Relaxed structures from a DFT study of Ni on Al's site in YAl3N4 (Cm)

They can include metastable forms and reference structures, such as a clean host or a free molecule. Learned potentials proposed many of the starting structures, and made any amorphous part.

A periodic cell (Al26N36NiY9, atomic moments summing to 2.6 μB), relaxed in r2SCAN:
72
Lattice="0 -9.8123 0 9.1326 0 5.0285 -8.6343 -4.9061 5.0669" pbc="T T T"
Y -0.045 -9.791 0.043
Y -0.032 -6.571 0.036
N 0.395 -8.178 1.33
N 0.188 -1.646 1.345
N 0.18 -4.922 1.363
Al 2.103 -8.164 2.04
Al 1.896 -4.901 2.087
Al 1.907 -1.638 2.055
Al -1.301 -4.925 2.473
Al -1.29 -1.663 2.454
Al -0.435 -8.164 2.918
N 4.638 -8.17 3.328
N -1.048 -9.847 3.446
N 4.758 -4.89 3.416
N 4.738 -1.649 3.43
N -1.068 -6.513 3.524
N -1.197 -3.282 3.458
N -4.594 -9.802 3.939
N 1.261 -8.096 3.921
N -4.633 -6.542 3.926
N 1.338 -1.709 3.929
N 7.178 -6.562 3.952
N 1.359 -4.86 3.981
N -4.624 -3.27 3.986
Al 6.23 -8.177 4.444
Al -5.495 -11.426 4.487
Al -5.492 -8.179 4.472
Al -5.514 -4.915 4.479
Al 6.343 -4.906 4.466
Al 0.411 -3.291 4.496
Al 6.332 -1.629 4.472
Al 0.49 -6.423 4.629
Ni 0.467 -9.966 4.656
Y -2.639 -9.793 4.986
Y -2.695 -6.548 4.995
Y 3.286 -4.871 5.042
Y 3.237 -1.667 5.039
Y -2.705 -13.081 5.073
Y -8.598 -8.194 5.075
Y 3.246 -8.194 5.076
N 5.672 -8.179 6.269
N -2.527 -11.405 6.365
N 3.278 -9.874 6.392
N -2.536 -8.174 6.362
N 3.268 -6.5 6.365
N -2.531 -4.935 6.374
N 3.374 -3.265 6.431
N -5.726 -11.395 6.507
N -5.782 -8.176 6.513
N -5.73 -4.946 6.508
N 6.041 -4.921 6.515
N 0.118 -3.262 6.53
N 6.059 -1.625 6.521
N 0.12 -6.521 6.577
N 0.104 -9.814 6.672
Al 5.024 -9.784 7.07
Al 5.011 -6.578 7.067
Al -0.862 -11.453 7.178
Al -0.859 -8.159 7.171
Al -0.858 -4.896 7.166
Al 5.085 -3.265 7.154
Al -4.002 -11.406 7.482
Al -4.01 -8.178 7.489
Al 1.869 -6.524 7.539
Al -4.004 -4.936 7.492
Al 1.893 -3.268 7.54
Al 1.866 -9.827 7.552
N 1.996 -11.451 8.548
N 2.027 -8.174 8.5
N 1.975 -4.9 8.54
N -1.457 -14.698 9.008
N -1.407 -8.166 9.033

A periodic cell (Al53N72NiY18, charge -1, atomic moments summing to 1.8 μB), relaxed in r2SCAN:
144
Lattice="-6.4205 -3.2708 -10.0826 -5.9223 -11.4476 0.0128 -11.8446 6.5415 0.0256" pbc="T T T"
Y -12.353 -8.205 -10.052
Y -6.485 -3.266 -10.061
Y -12.399 -11.465 -10.046
Y -18.288 -6.56 -10.049
Y -18.253 -3.295 -10.043
Y -12.248 -1.657 -10.02
N -9.889 -1.646 -8.857
N -12.02 -13.088 -8.765
N -12.173 -9.836 -8.696
N -18.104 -8.182 -8.693
N -12.197 -6.567 -8.712
N -18.11 -4.938 -8.696
N -12.273 -3.349 -8.719
N -18.125 -1.651 -8.71
N -12.275 0.042 -8.732
N -18.095 1.617 -8.735
N -15.446 -9.837 -8.584
N -21.307 -8.206 -8.582
N -9.519 -8.18 -8.601
N -15.445 -6.558 -8.58
N -21.299 -4.885 -8.586
N -9.519 -4.912 -8.612
N -15.482 -3.29 -8.586
N -15.46 -0.033 -8.621
Al -10.466 -9.811 -7.965
Al -16.405 -8.198 -7.957
Al -22.174 -6.534 -8.024
Al -10.487 -6.535 -7.984
Al -16.416 -4.935 -7.956
Al -10.526 -3.258 -8.035
Al -16.424 -1.657 -7.965
Al -10.539 -0.04 -8.038
Al -16.396 1.596 -7.978
Al -13.67 -9.833 -7.599
Al -19.578 -8.207 -7.578
Al -13.679 -6.552 -7.602
Al -19.576 -4.915 -7.577
Al -7.724 -4.919 -7.635
Al -13.725 -3.294 -7.612
Al -19.604 -1.646 -7.601
Al -13.72 -0.01 -7.617
Al -6.942 -1.663 -7.179
N -7.572 -3.319 -6.67
N -13.467 -11.422 -6.565
N -13.555 -8.189 -6.621
N -19.52 -6.563 -6.581
N -7.627 -6.561 -6.645
N -13.577 -4.922 -6.607
N -19.468 -3.28 -6.615
N -13.573 -1.652 -6.628
N -13.557 1.615 -6.608
N -5.236 -1.522 -6.218
N -16.886 1.464 -6.151
N -11.005 -9.746 -6.081
N -16.983 -8.194 -6.086
N -11.058 -6.517 -6.114
N -17.002 -4.942 -6.088
N -11.044 -3.268 -6.13
N -16.978 -1.689 -6.095
N -11.059 -0.021 -6.138
Al -11.938 -8.143 -5.593
Al -17.892 -6.569 -5.556
Al -11.946 -4.888 -5.605
Al -17.866 -3.297 -5.579
Al -11.945 -1.648 -5.615
Al -17.855 -0.048 -5.598
Al -11.942 1.609 -5.603
Al -11.906 -11.317 -5.486
Ni -5.955 -3.452 -5.403
Y -9.071 -3.258 -5.088
Y -3.343 -1.679 -5.073
Y -9.124 -0.012 -5.061
Y -9.081 -9.805 -5
Y -15.046 -8.184 -5
Y -9.123 -6.513 -5.036
Y -15.074 -4.901 -5.003
Y -15.058 -1.631 -5.003
Y -15.041 1.625 -4.99
N -9.006 -11.501 -3.719
N -8.993 -8.14 -3.69
N -14.929 -6.536 -3.663
N -8.993 -4.872 -3.684
N -8.991 -1.639 -3.696
N -8.981 1.611 -3.682
N -12.267 -8.156 -3.573
N -6.324 -6.54 -3.553
N -12.257 -4.895 -3.557
N -14.938 -3.266 -3.649
N -12.248 -1.64 -3.557
N -14.916 -0.011 -3.636
N -12.25 1.627 -3.558
N -14.937 3.277 -3.642
N -18.164 -6.558 -3.527
N -18.194 -3.282 -3.543
N -6.314 0.002 -3.542
N -6.333 -3.263 -3.331
Al -7.298 -8.164 -2.933
Al -13.22 -6.531 -2.935
Al -19.153 -4.936 -2.922
Al -7.306 -4.894 -2.896
Al -13.221 -3.267 -2.926
Al -7.304 -1.644 -2.907
Al -13.203 -0.007 -2.918
Al -7.276 1.635 -2.912
Al -13.223 3.271 -2.923
Al -10.496 -8.162 -2.602
Al -10.48 -4.892 -2.58
Al -10.467 -1.641 -2.575
Al -4.548 -0.009 -2.586
Al -10.471 1.621 -2.579
Al -16.403 -6.551 -2.542
Al -16.422 -3.274 -2.539
Al -4.553 -3.27 -2.521
Al -16.406 0 -2.537
N -10.389 -9.802 -1.682
N -10.373 -6.536 -1.596
N -4.412 -4.922 -1.556
N -10.366 -3.27 -1.573
N -4.417 -1.616 -1.565
N -10.35 -0.001 -1.583
N -10.332 3.25 -1.594
N -16.31 -4.915 -1.547
N -16.303 -1.636 -1.542
N -7.882 -8.18 -1.084
N -13.796 -6.54 -1.074
N -13.795 -3.276 -1.058
N -7.896 -1.634 -1.053
N -1.96 0.007 -1.112
N -7.813 1.625 -1.052
N -7.878 -4.926 -1.037
N -13.758 -0.008 -1.05
N -13.77 3.269 -1.05
Al -8.812 -9.811 -0.589
Al -8.767 -6.557 -0.552
Al -2.819 -1.629 -0.554
Al -8.718 3.245 -0.556
Al -14.682 -4.917 -0.546
Al -2.803 -4.914 -0.549
Al -8.756 -3.28 -0.541
Al -14.668 -1.629 -0.542
Al -8.731 0.008 -0.543
Y -11.876 -6.527 0.014
Y -5.955 -1.675 -0.002
Y -11.828 3.251 0.015

A periodic cell (Al53N72NiY18, charge +1, atomic moments summing to 3.5 μB), relaxed in r2SCAN:
144
Lattice="-6.4205 -3.2708 -10.0826 -5.9223 -11.4476 0.0128 -11.8446 6.5415 0.0256" pbc="T T T"
Y -12.331 -4.901 -10.069
Y -6.416 -3.269 -10.061
Y -12.33 -1.633 -10.067
N -12.164 -13.07 -8.704
N -12.194 -9.816 -8.721
N -18.122 -8.177 -8.701
N -12.19 -6.54 -8.724
N -18.117 -4.914 -8.705
N -12.181 -3.268 -8.717
N -18.113 -1.633 -8.714
N -12.196 0.009 -8.724
N -18.083 1.624 -8.692
N -15.45 -9.806 -8.605
N -21.345 -8.177 -8.608
N -9.521 -8.181 -8.617
N -15.444 -6.541 -8.601
N -21.352 -4.9 -8.605
N -9.51 -4.912 -8.617
N -15.444 -3.273 -8.605
N -9.518 -1.623 -8.619
N -15.427 -0.008 -8.613
Al -10.484 -9.811 -7.99
Al -16.414 -8.171 -7.969
Al -22.269 -6.538 -8.027
Al -10.488 -6.548 -7.985
Al -16.409 -4.911 -7.971
Al -10.476 -3.268 -7.982
Al -16.403 -1.642 -7.98
Al -10.495 0.016 -7.986
Al -16.344 1.63 -8.039
Al -7.764 -1.597 -7.65
Al -13.69 -9.797 -7.623
Al -19.59 -8.176 -7.588
Al -13.676 -6.536 -7.615
Al -19.593 -4.905 -7.595
Al -7.758 -4.94 -7.649
Al -13.675 -3.273 -7.617
Al -19.603 -1.646 -7.612
Al -13.667 -0.005 -7.606
N -7.634 -3.268 -6.725
N -13.573 -11.435 -6.628
N -13.562 -8.173 -6.628
N -7.645 -6.551 -6.641
N -19.52 -6.54 -6.589
N -13.545 -4.902 -6.629
N -19.478 -3.268 -6.617
N -13.549 -1.644 -6.63
N -13.6 1.634 -6.604
N -5.196 -1.617 -6.215
N -17.04 1.62 -6.189
N -11.053 -9.809 -6.12
N -17.001 -8.177 -6.103
N -11.056 -6.543 -6.121
N -16.984 -4.915 -6.103
N -11.015 -3.268 -6.106
N -16.971 -1.64 -6.108
N -11.073 0.009 -6.122
Al -11.983 -11.396 -5.592
Al -11.95 -8.169 -5.603
Al -6.054 -6.594 -5.605
Al -17.882 -6.542 -5.576
Al -11.93 -4.899 -5.604
Al -17.863 -3.281 -5.591
Ni -6.033 -3.269 -5.618
Al -11.933 -1.64 -5.605
Al -11.966 1.638 -5.591
Y -9.122 -9.817 -5.024
Y -15.068 -8.174 -5.019
Y -9.142 -6.536 -5.022
Y -15.049 -4.907 -5.022
Y -9.068 -3.269 -5.038
Y -15.037 -1.634 -5.014
Y -3.289 -1.647 -5.047
Y -9.154 0 -5.028
Y -15.133 1.65 -5.024
N -8.981 -11.471 -3.692
N -8.977 -8.177 -3.682
N -14.903 -6.539 -3.669
N -8.972 -4.894 -3.683
N -14.906 -3.274 -3.67
N -8.976 -1.641 -3.685
N -14.903 0.024 -3.687
N -8.976 1.636 -3.688
N -14.899 3.272 -3.675
N -12.231 -8.176 -3.565
N -6.306 -6.541 -3.583
N -12.231 -4.905 -3.566
N -18.164 -3.277 -3.552
N -12.24 -1.631 -3.567
N -6.304 -0.001 -3.584
N -12.228 1.64 -3.556
N -18.152 -6.545 -3.54
N -6.296 -3.269 -3.484
Al -7.273 -8.184 -2.945
Al -13.194 -6.54 -2.939
Al -19.116 -4.919 -2.922
Al -7.273 -4.911 -2.93
Al -13.194 -3.271 -2.94
Al -7.276 -1.627 -2.932
Al -13.193 0.013 -2.941
Al -7.273 1.642 -2.949
Al -13.188 3.271 -2.937
Al -10.466 -8.173 -2.577
Al -16.387 -6.54 -2.562
Al -10.465 -4.898 -2.579
Al -16.392 -3.273 -2.567
Al -4.527 -3.269 -2.559
Al -10.468 -1.64 -2.58
Al -16.378 0.002 -2.564
Al -4.536 0.004 -2.583
Al -10.461 1.633 -2.577
N -10.339 -9.809 -1.594
N -10.338 -6.537 -1.595
N -16.277 -4.904 -1.563
N -4.408 -4.911 -1.599
N -10.339 -3.269 -1.589
N -16.261 -1.632 -1.585
N -4.409 -1.628 -1.596
N -10.342 -0.003 -1.594
N -10.338 3.269 -1.59
N -7.833 -8.175 -1.075
N -13.762 -6.542 -1.071
N -7.838 -4.91 -1.069
N -13.76 -3.271 -1.072
N -7.841 -1.63 -1.071
N -13.757 0.002 -1.073
N -1.91 0.003 -1.087
N -7.835 1.632 -1.082
N -13.761 3.272 -1.066
Al -8.728 -9.809 -0.572
Al -8.73 -6.541 -0.561
Al -14.643 -4.906 -0.574
Al -8.727 -3.27 -0.56
Al -14.64 -1.632 -0.571
Al -2.801 -1.633 -0.577
Al -8.731 0.001 -0.565
Al -8.719 3.266 -0.579
Al -14.644 1.631 -0.547
Y -5.906 -8.17 0.005
Y -11.834 -6.536 0.02
Y -5.908 -4.903 0.012
Y -11.835 -3.275 0.024
Y -11.832 -0.01 0.024
Y -11.831 3.265 0.016

A periodic cell (Al53N72NiY18, charge +3), relaxed in r2SCAN:
144
Lattice="-6.4205 -3.2708 -10.0826 -5.9223 -11.4476 0.0128 -11.8446 6.5415 0.0256" pbc="T T T"
Y -12.31 -1.61 -10.055
Y -18.247 -6.533 -10.046
Y -18.2 3.283 -9.976
N -12.167 -12.995 -8.774
N -12.19 -6.507 -8.762
N -12.201 -9.751 -8.737
N -18.151 -8.173 -8.69
N -21.315 -8.105 -8.684
N -18.115 -4.89 -8.699
N -12.149 -3.274 -8.73
N -18.116 -1.588 -8.727
N -15.359 -0.047 -8.662
N -12.219 0.053 -8.727
N -15.474 -9.792 -8.602
N -9.483 -8.163 -8.571
N -15.463 -6.535 -8.615
N -9.44 -4.918 -8.593
N -21.334 -4.835 -8.642
N -15.455 -3.257 -8.618
N -9.55 -1.585 -8.644
N -17.923 1.584 -8.577
Al -16.12 1.637 -8.416
Al -22.277 -6.427 -8.054
Al -10.506 -9.776 -7.98
Al -16.442 -8.171 -7.969
Al -10.5 -6.522 -8.005
Al -16.405 -4.91 -7.975
Al -10.447 -3.242 -7.972
Al -16.397 -1.633 -7.995
Al -10.523 0.05 -7.994
Al -7.791 -1.521 -7.728
Al -13.704 -9.756 -7.64
Al -19.6 -8.145 -7.557
Al -13.677 -6.512 -7.632
Al -19.598 -4.88 -7.601
Al -7.671 -4.928 -7.612
Al -13.666 -3.267 -7.645
Al -19.583 -1.649 -7.597
Al -13.655 0.004 -7.581
N -7.661 -3.215 -6.875
N -13.547 -4.875 -6.654
N -13.539 -1.652 -6.656
N -13.593 -11.39 -6.65
N -13.602 -8.136 -6.635
N -19.53 -6.5 -6.586
N -7.585 -6.54 -6.557
N -19.449 -3.251 -6.591
N -13.798 1.65 -6.547
N -10.959 -12.803 -6.259
N -11.104 -6.512 -6.167
N -11.062 -9.735 -6.123
N -17.072 -8.196 -6.11
N -16.958 -4.939 -6.104
N -10.965 -3.249 -6.097
N -16.935 -1.681 -6.08
N -11.14 0.041 -6.143
Ni -6.05 -2.876 -5.981
Al -11.977 -11.339 -5.637
Al -11.985 -8.139 -5.622
Al -17.888 -6.538 -5.591
Al -11.934 -4.863 -5.627
Al -17.843 -3.358 -5.567
Al -11.924 -1.639 -5.621
Al -12.063 1.638 -5.579
Al -6.25 -7.001 -5.378
Y -9.242 -6.566 -5.051
Y -8.977 -3.272 -5.077
Y -9.203 0.025 -5.075
Y -9.137 -9.854 -5.029
Y -15.121 -8.184 -5.036
Y -15.019 -4.912 -5.023
Y -3.266 -1.674 -5.009
Y -14.969 -1.606 -5.004
Y -15.52 1.71 -5.038
N -5.875 -3.57 -4.441
N -14.92 0.14 -3.751
N -8.936 -11.489 -3.665
N -8.967 -8.19 -3.702
N -14.901 -6.561 -3.681
N -9.02 -4.933 -3.716
N -14.901 -3.263 -3.684
N -9.007 -1.624 -3.728
N -8.945 1.63 -3.702
N -14.731 3.146 -3.739
N -12.21 -8.17 -3.576
N -12.244 -4.902 -3.591
N -12.268 -1.613 -3.601
N -6.283 -0.013 -3.567
N -12.138 1.613 -3.555
N -6.304 -6.578 -3.514
N -18.105 -6.544 -3.54
N -18.148 -3.283 -3.54
N -6.539 -3.333 -3.397
Al -13.19 -6.551 -2.966
Al -13.184 -3.261 -2.958
Al -13.188 0.055 -2.974
Al -7.247 1.652 -2.966
Al -13.022 3.233 -3.033
Al -7.315 -8.265 -2.891
Al -19.081 -4.934 -2.893
Al -7.392 -1.47 -2.887
Al -7.439 -5.102 -2.84
Al -10.463 -8.185 -2.578
Al -16.36 -6.536 -2.555
Al -10.505 -4.903 -2.592
Al -16.376 -3.267 -2.574
Al -10.493 -1.645 -2.606
Al -4.503 -0.008 -2.578
Al -10.416 1.606 -2.576
Al -16.298 0.002 -2.519
Al -3.722 -3.299 -2.153
N -10.32 -9.825 -1.592
N -10.357 -6.549 -1.598
N -16.279 -4.894 -1.57
N -10.353 -3.271 -1.61
N -16.208 -1.63 -1.603
N -4.299 -1.627 -1.568
N -10.312 -0.023 -1.605
N -10.37 3.252 -1.567
N -4.315 -4.949 -1.522
N -7.848 -8.169 -1.058
N -13.791 -6.547 -1.097
N -13.726 -3.26 -1.101
N -7.85 -1.631 -1.063
N -13.705 -0.014 -1.088
N -7.811 1.617 -1.1
N -13.87 3.264 -1.112
N -7.891 -4.939 -1.039
N -1.842 0.029 -1.039
Al -14.619 -4.868 -0.65
Al -8.758 -3.267 -0.554
Al -14.602 -1.636 -0.573
Al -8.724 0.006 -0.551
Al -8.704 3.231 -0.635
Al -8.718 -9.797 -0.545
Al -8.777 -6.558 -0.515
Al -2.76 -1.523 -0.464
Al -14.599 1.516 -0.415
Y -5.884 -8.103 -0.037
Y -11.871 -6.509 0.006
Y -5.925 -4.863 -0.024
Y -5.889 -1.611 -0.034
Y -11.778 0 0.018
Y -11.9 3.303 0.01

A periodic cell (Al53N72NiY18, charge -3), relaxed in r2SCAN:
144
Lattice="-6.4205 -3.2708 -10.0826 -5.9223 -11.4476 0.0128 -11.8446 6.5415 0.0256" pbc="T T T"
Y -18.255 -9.794 -10.046
Y -24.158 -8.172 -10.02
Y -18.252 -6.541 -10.032
Y -12.222 -4.879 -9.97
Y -18.222 -3.291 -10.043
Y -12.197 -1.655 -9.969
N -12.202 -13.028 -8.768
N -12.219 -9.789 -8.729
N -21.327 -8.177 -8.681
N -18.117 -8.167 -8.677
N -12.212 -6.576 -8.692
N -9.572 -5.055 -8.724
N -18.106 -4.911 -8.673
N -18.114 -1.664 -8.684
N -9.588 -1.48 -8.749
N -12.216 0.043 -8.693
N -18.115 1.604 -8.738
N -15.469 -9.778 -8.573
N -9.516 -8.22 -8.596
N -21.349 -4.893 -8.634
N -12.033 -3.265 -8.579
N -15.426 -0.027 -8.617
N -15.447 -6.526 -8.533
N -15.415 -3.263 -8.536
Al -10.508 -9.82 -7.989
Al -10.491 -6.587 -7.988
Al -22.338 -6.534 -7.968
Al -10.5 0.049 -7.97
Al -16.409 1.634 -7.965
Al -16.418 -8.16 -7.933
Al -16.403 -4.902 -7.931
Al -16.407 -1.645 -7.941
Al -7.824 -4.967 -7.75
Al -10.178 -3.269 -7.843
Al -7.83 -1.565 -7.762
Al -13.695 -9.785 -7.609
Al -19.632 -8.177 -7.586
Al -13.668 -6.525 -7.573
Al -19.619 -4.923 -7.586
Al -13.587 -3.257 -7.565
Al -19.613 -1.666 -7.589
Al -13.683 0.008 -7.58
N -8.225 -3.262 -7.184
N -7.672 -6.561 -6.653
N -13.611 -11.429 -6.639
N -13.577 -8.158 -6.595
N -19.482 -6.547 -6.587
N -13.486 -4.886 -6.585
N -19.49 -3.298 -6.59
N -13.494 -1.631 -6.579
N -13.561 1.641 -6.591
N -10.987 -12.81 -6.217
N -16.913 1.363 -6.191
N -11.092 -9.75 -6.126
N -16.975 -8.181 -6.069
N -11.047 -6.529 -6.107
N -16.967 -4.93 -6.068
Ni -5.313 -3.27 -6.088
N -16.993 -1.707 -6.083
N -11.033 0.015 -6.09
N -10.87 -3.254 -5.948
Al -11.965 -11.401 -5.625
Al -11.947 -8.144 -5.591
Al -17.874 -6.554 -5.557
Al -11.846 -4.848 -5.557
Al -17.872 -3.308 -5.562
Al -11.853 -1.663 -5.55
Al -17.88 -0.054 -5.603
Al -11.948 1.63 -5.574
Y -9.172 -9.856 -5.032
Y -15.05 -8.194 -4.973
Y -9.131 -6.53 -5.016
Y -15.017 -4.892 -5.014
Y -8.648 -3.264 -5.032
Y -3.274 -1.706 -5.03
Y -15.051 -1.595 -5.023
Y -9.115 -0.027 -4.982
Y -15.12 1.699 -5.002
N -8.957 -11.471 -3.675
N -8.976 -8.196 -3.702
N -14.871 -6.528 -3.668
N -8.948 -4.897 -3.667
N -14.873 -3.245 -3.681
N -14.873 0.016 -3.659
N -12.219 -8.167 -3.553
N -8.915 -1.655 -3.628
N -8.93 1.617 -3.643
N -14.885 3.265 -3.553
N -18.119 -6.557 -3.514
N -6.304 -6.56 -3.528
N -12.204 -4.896 -3.525
N -18.14 -3.286 -3.531
N -12.187 -1.619 -3.516
N -6.29 0.003 -3.53
N -12.182 1.631 -3.529
N -6.365 -3.293 -3.054
Al -7.273 -8.179 -2.953
Al -13.164 -6.534 -2.924
Al -19.111 -4.925 -2.904
Al -13.167 -3.251 -2.929
Al -13.174 0.01 -2.923
Al -7.222 1.619 -2.893
Al -13.182 3.256 -2.895
Al -7.279 -4.913 -2.828
Al -7.237 -1.647 -2.785
Al -10.454 -8.177 -2.576
Al -16.353 -6.542 -2.55
Al -10.423 -4.877 -2.562
Al -16.362 -3.272 -2.567
Al -10.411 -1.649 -2.551
Al -4.516 -0.014 -2.575
Al -4.559 -3.28 -2.504
Al -16.353 0.001 -2.55
Al -10.423 1.625 -2.549
N -10.328 -9.807 -1.61
N -10.344 -6.546 -1.584
N -16.243 -4.903 -1.583
N -16.22 -1.648 -1.585
N -4.371 -1.607 -1.557
N -10.266 3.265 -1.588
N -4.353 -4.958 -1.535
N -10.305 -3.26 -1.531
N -10.28 0.006 -1.546
N -7.832 -8.158 -1.095
N -13.737 -6.543 -1.072
N -13.732 -3.269 -1.077
N -13.71 -0.015 -1.052
N -1.889 0.007 -1.071
N -7.904 -4.942 -0.98
N -7.742 1.632 -1.012
N -13.695 3.241 -1.02
N -7.806 -1.595 -0.921
Al -8.715 -9.786 -0.586
Al -14.628 -4.906 -0.563
Al -2.771 -1.665 -0.567
Al -8.749 -6.555 -0.521
Al -8.699 -3.251 -0.485
Al -14.622 -1.636 -0.549
Al -8.676 0.022 -0.482
Al -14.609 1.611 -0.513
Al -8.662 3.254 -0.537
Y -5.894 -8.137 -0.029
Y -5.927 -4.88 -0.015
Y -11.761 3.236 0.024

A periodic cell (Al53N72NiY18, charge -2, atomic moments summing to 1 μB), relaxed in r2SCAN:
144
Lattice="-6.4205 -3.2708 -10.0826 -5.9223 -11.4476 0.0128 -11.8446 6.5415 0.0256" pbc="T T T"
Y -12.409 -11.456 -10.054
Y -18.303 -6.554 -10.053
Y -6.494 -3.255 -10.066
Y -12.246 -1.646 -10.021
N -9.922 -1.633 -8.879
N -12.013 -13.077 -8.786
N -18.1 1.621 -8.757
N -12.18 -9.82 -8.709
N -18.114 -8.173 -8.691
N -12.204 -6.562 -8.722
N -18.112 -4.935 -8.702
N -12.281 -3.342 -8.725
N -18.133 -1.655 -8.725
N -12.292 0.054 -8.731
N -15.459 -9.831 -8.587
N -21.308 -8.184 -8.596
N -9.523 -8.165 -8.617
N -15.453 -6.552 -8.588
N -9.529 -4.902 -8.624
N -21.274 -4.84 -8.643
N -15.488 -3.285 -8.593
N -15.468 -0.03 -8.638
Al -22.157 -6.464 -8.053
Al -10.468 -9.785 -7.983
Al -16.414 -8.192 -7.959
Al -10.489 -6.519 -7.996
Al -16.422 -4.932 -7.963
Al -10.526 -3.249 -8.042
Al -16.438 -1.652 -7.971
Al -10.551 -0.031 -8.042
Al -16.41 1.605 -7.982
Al -13.673 -9.824 -7.605
Al -19.594 -8.197 -7.578
Al -13.687 -6.539 -7.613
Al -19.584 -4.906 -7.588
Al -7.712 -4.902 -7.633
Al -13.732 -3.283 -7.621
Al -19.614 -1.645 -7.616
Al -13.739 0.003 -7.618
Al -6.845 -1.673 -7.138
N -7.65 -6.569 -6.667
N -7.561 -3.305 -6.695
N -13.468 -11.407 -6.577
N -13.57 -8.169 -6.628
N -19.54 -6.552 -6.581
N -13.586 -4.909 -6.614
N -19.48 -3.278 -6.625
N -13.582 -1.644 -6.634
N -13.579 1.625 -6.601
N -11.056 -12.746 -6.32
N -16.889 1.4 -6.187
N -11.006 -9.663 -6.1
N -16.996 -8.189 -6.088
N -11.063 -6.483 -6.123
N -17.011 -4.946 -6.095
N -11.043 -3.251 -6.137
N -16.999 -1.706 -6.106
N -11.066 -0.011 -6.141
Al -11.948 -8.101 -5.605
Al -17.913 -6.566 -5.557
Al -11.949 -4.864 -5.614
Al -17.88 -3.303 -5.588
Al -11.949 -1.639 -5.621
Al -17.879 -0.047 -5.609
Al -11.96 1.614 -5.601
Al -11.887 -11.251 -5.536
Ni -6.142 -3.744 -5.202
Y -9.044 -3.272 -5.105
Y -3.399 -1.704 -5.085
Y -9.117 -0.021 -5.076
Y -9.095 -9.817 -5.016
Y -15.058 -8.183 -5.006
Y -9.126 -6.514 -5.043
Y -15.083 -4.892 -5.011
Y -15.081 -1.609 -5.021
Y -15.102 1.651 -4.998
N -9.013 -11.516 -3.735
N -9.002 -8.151 -3.701
N -14.935 -6.529 -3.675
N -9.027 -4.883 -3.68
N -14.95 -3.249 -3.666
N -8.989 -1.648 -3.707
N -8.98 1.606 -3.696
N -12.277 -8.142 -3.583
N -12.275 -4.883 -3.565
N -18.205 -3.291 -3.551
N -12.253 -1.631 -3.567
N -14.926 0.005 -3.649
N -6.31 0.012 -3.566
N -12.241 1.631 -3.561
N -14.925 3.279 -3.621
N -18.158 -6.556 -3.528
N -6.333 -6.569 -3.538
N -6.337 -3.281 -3.255
Al -7.31 -8.174 -2.937
Al -13.23 -6.522 -2.94
Al -19.165 -4.945 -2.932
Al -7.323 -4.906 -2.92
Al -13.234 -3.253 -2.938
Al -7.299 -1.648 -2.92
Al -13.212 0.01 -2.936
Al -7.274 1.635 -2.925
Al -13.222 3.275 -2.926
Al -10.506 -8.16 -2.613
Al -10.501 -4.89 -2.583
Al -10.466 -1.64 -2.589
Al -4.551 -0.01 -2.599
Al -10.47 1.621 -2.591
Al -16.405 -6.545 -2.549
Al -16.431 -3.269 -2.547
Al -4.546 -3.274 -2.516
Al -16.413 0 -2.542
N -10.399 -9.801 -1.696
N -10.393 -6.54 -1.597
N -16.315 -4.909 -1.556
N -4.407 -4.929 -1.551
N -10.381 -3.264 -1.576
N -4.417 -1.609 -1.567
N -10.348 0.001 -1.593
N -10.329 3.252 -1.609
N -16.306 -1.634 -1.549
N -7.898 -8.182 -1.089
N -13.807 -6.533 -1.082
N -13.801 -3.266 -1.075
N -7.902 -1.629 -1.061
N -13.752 0.005 -1.072
N -1.969 0.013 -1.122
N -7.813 1.628 -1.064
N -7.902 -4.934 -1.042
N -13.766 3.277 -1.046
Al -8.823 -9.809 -0.598
Al -8.782 -6.558 -0.556
Al -2.801 -4.907 -0.555
Al -8.765 -3.279 -0.554
Al -14.667 -1.61 -0.562
Al -2.821 -1.623 -0.554
Al -8.733 0.012 -0.553
Al -8.721 3.246 -0.565
Al -14.692 -4.905 -0.549
Y -11.893 -6.517 0.014
Y -5.949 -4.923 0.009
Y -5.958 -1.668 -0.011
Y -11.836 -0.028 0.026
Y -11.823 3.253 0.004
